Relaxed structures from a DFT study of C6H6 adsorbed on Si-terminated C54-TiSi2(111)

They can include metastable forms and reference structures, such as a clean host or a free molecule. Learned potentials proposed many of the starting structures, and made any amorphous part.

A slab (C6H6Si48Ti24), relaxed in rev-vdW-DF2 with the first 30 atoms held:
84
Lattice="11.8869 0 0 -3.2621 11.4608 0 0 0 22.5" pbc="T T F"
Si 0.07 2.651 6
Si 6.014 2.651 6
Si 2.945 6.471 6
Si 8.889 6.471 6
Si -0.123 10.292 6
Si 5.82 10.292 6
Si 3.042 1.896 6.934
Si 8.986 1.896 6.934
Si -0.026 5.716 6.934
Si 5.917 5.716 6.934
Si 2.849 9.536 6.934
Si 8.792 9.536 6.934
Ti 5.072 0.384 7.256
Ti 11.016 0.384 7.256
Ti 2.004 4.204 7.256
Ti 7.947 4.204 7.256
Ti -1.065 8.024 7.256
Ti 4.879 8.024 7.256
Ti -0.968 3.448 8.19
Ti 4.975 3.448 8.19
Ti 1.907 7.269 8.19
Ti 7.85 7.269 8.19
Ti -1.162 11.089 8.19
Ti 4.782 11.089 8.19
Si 1.062 1.936 8.512
Si 7.005 1.936 8.512
Si 3.937 5.757 8.512
Si 9.88 5.757 8.512
Si 0.868 9.577 8.512
Si 6.812 9.577 8.512
Si 3.998 1.21 9.459
Si 9.941 1.21 9.458
Si 0.928 5.031 9.456
Si 6.871 5.032 9.459
Si -2.14 8.851 9.459
Si 3.801 8.854 9.458
Si 2.919 3.45 9.732
Si 8.863 3.452 9.737
Si -0.148 7.275 9.737
Si 5.792 7.275 9.732
Si 2.727 11.094 9.739
Si 8.67 11.093 9.734
Si -0.049 2.701 10.541
Si 5.894 2.703 10.543
Si 2.819 6.524 10.522
Si 8.772 6.526 10.543
Si -0.24 10.342 10.542
Si 5.699 10.344 10.533
Ti 1.993 1.183 11.126
Ti 7.936 1.185 11.13
Ti -1.075 5.004 11.127
Ti 4.861 5.006 11.129
Ti 1.8 8.822 11.13
Ti 7.741 8.828 11.13
Ti 4.923 0.451 11.903
Ti 10.875 0.455 11.897
Ti 1.855 4.269 11.893
Ti 7.802 4.268 11.901
Ti -1.213 8.089 11.902
Ti 4.732 8.091 11.906
Si 6.693 6.57 12.231
Si 3.805 2.753 12.262
Si 9.753 2.752 12.265
Si 0.737 6.571 12.271
Si -2.328 10.393 12.262
Si 3.608 10.394 12.272
Si 0.203 2.611 12.902
Si 6.141 2.612 12.905
Si 3.067 6.422 12.879
Si 9.023 6.421 12.906
Si 0.009 10.243 12.903
Si 5.945 10.266 12.886
H 6.257 5.609 15.595
H 6.349 8.097 15.584
C 5.342 6.19 15.727
C 5.392 7.587 15.717
H 4.076 4.447 15.884
C 4.12 5.538 15.89
C 4.22 8.331 15.878
H 4.26 9.423 15.867
C 2.945 6.284 16.048
C 2.997 7.68 16.047
H 1.988 5.773 16.171
H 2.08 8.261 16.164

A slab (C6H6Si48Ti24), relaxed in rev-vdW-DF2 with the first 30 atoms held:
84
Lattice="11.8869 0 0 -3.2621 11.4608 0 0 0 22.5" pbc="T T F"
Si 0.07 2.651 6
Si 6.014 2.651 6
Si 2.945 6.471 6
Si 8.889 6.471 6
Si -0.123 10.292 6
Si 5.82 10.292 6
Si 3.042 1.896 6.934
Si 8.986 1.896 6.934
Si -0.026 5.716 6.934
Si 5.917 5.716 6.934
Si 2.849 9.536 6.934
Si 8.792 9.536 6.934
Ti 5.072 0.384 7.256
Ti 11.016 0.384 7.256
Ti 2.004 4.204 7.256
Ti 7.947 4.204 7.256
Ti -1.065 8.024 7.256
Ti 4.879 8.024 7.256
Ti -0.968 3.448 8.19
Ti 4.975 3.448 8.19
Ti 1.907 7.269 8.19
Ti 7.85 7.269 8.19
Ti -1.162 11.089 8.19
Ti 4.782 11.089 8.19
Si 1.062 1.936 8.512
Si 7.005 1.936 8.512
Si 3.937 5.757 8.512
Si 9.88 5.757 8.512
Si 0.868 9.577 8.512
Si 6.812 9.577 8.512
Si 3.997 1.211 9.459
Si 9.94 1.212 9.459
Si 0.928 5.031 9.46
Si 6.87 5.032 9.458
Si -2.14 8.852 9.457
Si 3.805 8.851 9.459
Si 2.92 3.454 9.738
Si 8.863 3.454 9.737
Si -0.148 7.273 9.733
Si 5.797 7.274 9.739
Si 2.727 11.093 9.735
Si 8.669 11.093 9.737
Si -0.049 2.706 10.543
Si 5.895 2.704 10.528
Si 2.828 6.522 10.541
Si 8.761 6.522 10.521
Si -0.241 10.345 10.539
Si 5.702 10.343 10.542
Ti 1.992 1.185 11.129
Ti 7.935 1.184 11.131
Ti -1.08 5.009 11.134
Ti 4.869 5.004 11.131
Ti 1.799 8.825 11.125
Ti 7.744 8.823 11.129
Ti 4.923 0.448 11.898
Ti 10.868 0.449 11.903
Ti 1.854 4.271 11.901
Ti 7.803 4.277 11.907
Ti -1.207 8.095 11.893
Ti 4.729 8.091 11.899
Si 3.799 2.752 12.268
Si 9.753 2.751 12.255
Si 0.738 6.574 12.265
Si 6.68 6.574 12.281
Si -2.331 10.392 12.266
Si 3.613 10.391 12.261
Si 0.2 2.606 12.904
Si 6.134 2.602 12.876
Si 3.075 6.426 12.901
Si 9.012 6.451 12.878
Si 0.005 10.247 12.9
Si 5.951 10.244 12.903
H 5.647 4.533 15.641
C 6.595 5.065 15.745
H 7.784 3.259 15.759
C 7.795 4.349 15.808
C 6.608 6.46 15.807
H 5.671 7.018 15.753
C 9.008 5.029 15.932
C 7.82 7.142 15.93
H 9.946 4.471 15.972
C 9.022 6.426 15.989
H 7.834 8.233 15.965
H -1.917 6.959 16.086

A slab (C6H6Si48Ti24), relaxed in rev-vdW-DF2 with the first 30 atoms held:
84
Lattice="11.8869 0 0 -3.2621 11.4608 0 0 0 22.5" pbc="T T F"
Si 0.07 2.651 6
Si 6.014 2.651 6
Si 2.945 6.471 6
Si 8.889 6.471 6
Si -0.123 10.292 6
Si 5.82 10.292 6
Si 3.042 1.896 6.934
Si 8.986 1.896 6.934
Si -0.026 5.716 6.934
Si 5.917 5.716 6.934
Si 2.849 9.536 6.934
Si 8.792 9.536 6.934
Ti 5.072 0.384 7.256
Ti 11.016 0.384 7.256
Ti 2.004 4.204 7.256
Ti 7.947 4.204 7.256
Ti -1.065 8.024 7.256
Ti 4.879 8.024 7.256
Ti -0.968 3.448 8.19
Ti 4.975 3.448 8.19
Ti 1.907 7.269 8.19
Ti 7.85 7.269 8.19
Ti -1.162 11.089 8.19
Ti 4.782 11.089 8.19
Si 1.062 1.936 8.512
Si 7.005 1.936 8.512
Si 3.937 5.757 8.512
Si 9.88 5.757 8.512
Si 0.868 9.577 8.512
Si 6.812 9.577 8.512
Si 3.997 1.211 9.459
Si 9.94 1.212 9.459
Si 0.928 5.031 9.46
Si 6.87 5.032 9.458
Si -2.14 8.852 9.457
Si 3.804 8.852 9.458
Si 2.92 3.453 9.737
Si 8.863 3.454 9.738
Si -0.148 7.273 9.734
Si 5.797 7.273 9.737
Si 2.727 11.093 9.735
Si 8.669 11.093 9.737
Si -0.049 2.705 10.542
Si 5.894 2.704 10.529
Si 2.827 6.522 10.541
Si 8.763 6.522 10.523
Si -0.241 10.345 10.539
Si 5.702 10.343 10.541
Ti 1.992 1.184 11.129
Ti 7.935 1.184 11.131
Ti -1.079 5.008 11.134
Ti 4.868 5.004 11.13
Ti 1.799 8.825 11.126
Ti 7.743 8.823 11.128
Ti 4.923 0.449 11.899
Ti 10.868 0.45 11.902
Ti 1.854 4.271 11.901
Ti 7.803 4.277 11.906
Ti -1.208 8.095 11.894
Ti 4.729 8.091 11.897
Si 3.8 2.753 12.268
Si 9.751 2.752 12.259
Si 0.738 6.574 12.265
Si 6.68 6.574 12.275
Si -2.332 10.392 12.266
Si 3.612 10.391 12.262
Si 0.199 2.608 12.902
Si 6.135 2.606 12.879
Si 3.075 6.427 12.901
Si 9.011 6.448 12.882
Si 0.005 10.247 12.899
Si 5.95 10.245 12.902
H 5.391 4.939 15.59
H 5.745 7.402 15.641
C 6.397 5.343 15.725
H 7.329 3.397 15.845
C 6.596 6.726 15.75
C 7.486 4.477 15.86
C 7.884 7.243 15.906
H 8.042 8.324 15.913
C 8.774 4.992 16.016
C 8.974 6.376 16.035
H 9.626 4.316 16.114
H -1.906 6.781 16.156

A slab (C6H6Si48Ti24), relaxed in rev-vdW-DF2 with the first 30 atoms held:
84
Lattice="11.8869 0 0 -3.2621 11.4608 0 0 0 22.5" pbc="T T F"
Si 0.07 2.651 6
Si 6.014 2.651 6
Si 2.945 6.471 6
Si 8.889 6.471 6
Si -0.123 10.292 6
Si 5.82 10.292 6
Si 3.042 1.896 6.934
Si 8.986 1.896 6.934
Si -0.026 5.716 6.934
Si 5.917 5.716 6.934
Si 2.849 9.536 6.934
Si 8.792 9.536 6.934
Ti 5.072 0.384 7.256
Ti 11.016 0.384 7.256
Ti 2.004 4.204 7.256
Ti 7.947 4.204 7.256
Ti -1.065 8.024 7.256
Ti 4.879 8.024 7.256
Ti -0.968 3.448 8.19
Ti 4.975 3.448 8.19
Ti 1.907 7.269 8.19
Ti 7.85 7.269 8.19
Ti -1.162 11.089 8.19
Ti 4.782 11.089 8.19
Si 1.062 1.936 8.512
Si 7.005 1.936 8.512
Si 3.937 5.757 8.512
Si 9.88 5.757 8.512
Si 0.868 9.577 8.512
Si 6.812 9.577 8.512
Si 3.997 1.211 9.46
Si 9.939 1.211 9.458
Si 0.929 5.032 9.457
Si 6.873 5.031 9.458
Si -2.14 8.852 9.459
Si 3.804 8.851 9.459
Si 2.921 3.453 9.733
Si 8.866 3.453 9.737
Si -0.149 7.273 9.737
Si 5.795 7.272 9.735
Si 2.727 11.094 9.737
Si 8.669 11.094 9.738
Si -0.056 2.702 10.522
Si 5.896 2.702 10.541
Si 2.827 6.525 10.539
Si 8.77 6.522 10.542
Si -0.242 10.346 10.542
Si 5.701 10.344 10.529
Ti 1.989 1.188 11.134
Ti 7.937 1.183 11.13
Ti -1.075 5.003 11.128
Ti 4.867 5.004 11.126
Ti 1.798 8.825 11.128
Ti 7.741 8.825 11.131
Ti 4.922 0.451 11.901
Ti 10.871 0.457 11.907
Ti 1.86 4.275 11.893
Ti 7.797 4.271 11.897
Ti -1.213 8.09 11.902
Ti 4.729 8.089 11.898
Si 3.806 2.754 12.265
Si 9.748 2.754 12.276
Si 0.737 6.571 12.266
Si 6.681 6.571 12.261
Si -2.329 10.392 12.257
Si 3.606 10.393 12.268
Si 0.192 2.629 12.88
Si 6.144 2.606 12.901
Si 3.073 6.427 12.899
Si 9.019 6.424 12.902
Si 0.005 10.247 12.903
Si 5.941 10.244 12.878
H 8.564 0.894 15.6
C 9.537 1.375 15.723
H 8.721 3.376 15.664
C 10.693 0.598 15.836
C 9.624 2.77 15.757
H 7.361 10.97 15.812
C 10.869 3.387 15.899
H -0.946 4.477 15.913
C 0.051 1.214 15.98
C 0.14 2.61 16.008
H 0.955 0.606 16.061
H 1.113 3.092 16.12

A slab (C6H6Si48Ti24), relaxed in rev-vdW-DF2 with the first 30 atoms held:
84
Lattice="11.8869 0 0 -3.2621 11.4608 0 0 0 22.5" pbc="T T F"
Si 0.07 2.651 6
Si 6.014 2.651 6
Si 2.945 6.471 6
Si 8.889 6.471 6
Si -0.123 10.292 6
Si 5.82 10.292 6
Si 3.042 1.896 6.934
Si 8.986 1.896 6.934
Si -0.026 5.716 6.934
Si 5.917 5.716 6.934
Si 2.849 9.536 6.934
Si 8.792 9.536 6.934
Ti 5.072 0.384 7.256
Ti 11.016 0.384 7.256
Ti 2.004 4.204 7.256
Ti 7.947 4.204 7.256
Ti -1.065 8.024 7.256
Ti 4.879 8.024 7.256
Ti -0.968 3.448 8.19
Ti 4.975 3.448 8.19
Ti 1.907 7.269 8.19
Ti 7.85 7.269 8.19
Ti -1.162 11.089 8.19
Ti 4.782 11.089 8.19
Si 1.062 1.936 8.512
Si 7.005 1.936 8.512
Si 3.937 5.757 8.512
Si 9.88 5.757 8.512
Si 0.868 9.577 8.512
Si 6.812 9.577 8.512
Si 3.997 1.211 9.457
Si 9.942 1.21 9.459
Si 0.928 5.032 9.459
Si 6.872 5.031 9.459
Si -2.142 8.852 9.458
Si 3.803 8.851 9.46
Si 2.919 3.452 9.737
Si 8.864 3.451 9.734
Si -0.149 7.274 9.736
Si 5.795 7.274 9.738
Si 2.727 11.093 9.733
Si 8.673 11.094 9.739
Si -0.048 2.702 10.543
Si 5.896 2.704 10.539
Si 2.827 6.526 10.543
Si 8.769 6.524 10.526
Si -0.251 10.342 10.521
Si 5.703 10.342 10.541
Ti 1.994 1.183 11.129
Ti 7.936 1.184 11.125
Ti -1.078 5.004 11.132
Ti 4.867 5.004 11.128
Ti 1.795 8.829 11.133
Ti 7.744 8.823 11.132
Ti 10.867 0.449 11.9
Ti 4.93 0.455 11.892
Ti 1.856 4.269 11.903
Ti 7.798 4.268 11.898
Ti -1.208 8.098 11.907
Ti 4.728 8.092 11.901
Si 9.75 2.75 12.261
Si 3.806 2.751 12.266
Si 0.742 6.571 12.251
Si 6.672 6.572 12.269
Si -2.331 10.395 12.281
Si 3.613 10.395 12.265
Si 0.201 2.604 12.903
Si 6.143 2.606 12.9
Si 3.075 6.426 12.904
Si 9.006 6.425 12.873
Si 5.95 10.246 12.902
Si 0.003 10.268 12.877
H -1.446 6.993 15.724
H 8.513 8.568 15.676
C -1.274 8.069 15.787
C -2.356 8.954 15.769
H -2.982 11.021 15.838
H 0.875 7.869 15.898
C 0.03 8.559 15.892
C -2.136 10.33 15.858
H 2.604 0.438 16.018
C 0.251 9.937 15.975
C -0.834 10.822 15.96
H 1.269 10.323 16.052
